Relaxed surfaces of Cu25Hf5Ni2Li12 (Amm2)

Miller indices refer to the conventional cell with roughly a = 4.8 Å, b = 4.8 Å, c = 56.4 Å. A slab's termination, or an adsorbate's site, needn't be the most stable one. Unless it was free, the lattice is the bulk crystal's, which may come from another functional.

A (001) slab (25 Cu, 5 Hf, 12 Li and 2 Ni atoms), relaxed in r2SCAN with the first 30 atoms held:
44
Lattice="4.7528 0 0 0 4.8069 0 0 0 41.9954" pbc="T T F"
Li 0 0 12.945
Li 2.376 2.403 13.193
Li 2.376 0 14.502
Cu 0 1.244 15.158
Cu 0 3.562 15.158
Hf 2.376 2.403 16.321
Cu 1.166 0 16.923
Cu 3.587 0 16.923
Cu 0 2.403 17.874
Cu 2.376 1.195 18.701
Cu 2.376 3.612 18.701
Hf 0 0 19.569
Cu 1.197 2.403 20.396
Cu 3.556 2.403 20.396
Cu 2.376 0 21.239
Cu 0 1.193 22.102
Cu 0 3.614 22.102
Hf 2.376 2.403 22.974
Ni 1.181 0 23.767
Ni 3.572 0 23.767
Cu 0 2.403 24.612
Cu 2.376 1.204 25.457
Cu 2.376 3.603 25.457
Hf 0 0 26.197
Cu 1.194 2.403 27.142
Cu 3.559 2.403 27.142
Cu 2.376 0 28.005
Cu 0 1.179 28.835
Cu 0 3.627 28.835
Hf 2.376 2.403 29.699
Li 2.376 0 7.596
Li 0 2.403 7.688
Li 0 0 9.538
Li 2.376 2.403 9.55
Li 2.376 0 11.194
Li 0 2.403 11.425
Cu 1.198 0 30.556
Cu 3.555 0 30.556
Cu 0 2.403 31.165
Cu 2.376 1.239 32.341
Cu 2.376 3.568 32.341
Li 0 0 32.687
Li 0 2.403 33.747
Li 2.376 0 34.612

A (001) slab (25 Cu, 5 Hf, 12 Li and 2 Ni atoms), relaxed in r2SCAN with the first 30 atoms held:
44
Lattice="4.7528 0 0 0 4.8069 0 0 0 41.7379" pbc="T T F"
Cu 0 2.403 12.429
Cu 2.376 1.195 13.256
Cu 2.376 3.612 13.256
Hf 0 0 14.124
Cu 1.197 2.403 14.951
Cu 3.556 2.403 14.951
Cu 2.376 0 15.794
Cu 0 1.193 16.657
Cu 0 3.614 16.657
Hf 2.376 2.403 17.529
Ni 1.181 0 18.322
Ni 3.572 0 18.322
Cu 0 2.403 19.167
Cu 2.376 1.204 20.012
Cu 2.376 3.603 20.012
Hf 0 0 20.752
Cu 1.194 2.403 21.697
Cu 3.559 2.403 21.697
Cu 2.376 0 22.559
Cu 0 1.179 23.39
Cu 0 3.627 23.39
Hf 2.376 2.403 24.254
Cu 1.195 0 25.116
Cu 3.558 0 25.116
Cu 0 2.403 25.732
Cu 2.376 1.248 26.875
Cu 2.376 3.559 26.875
Li 0 0 27.277
Li 0 2.403 28.402
Li 2.376 0 29.05
Li 0 0 7.407
Li 2.376 2.403 7.819
Li 2.376 0 9.106
Cu 0 1.237 9.669
Cu 0 3.57 9.669
Hf 2.376 2.403 10.876
Cu 1.162 0 11.476
Cu 3.591 0 11.476
Li 2.376 2.403 30.369
Li 0 0 30.599
Li 0 2.403 32.316
Li 2.376 0 32.362
Li 0 0 34.292
Li 2.376 2.403 34.252
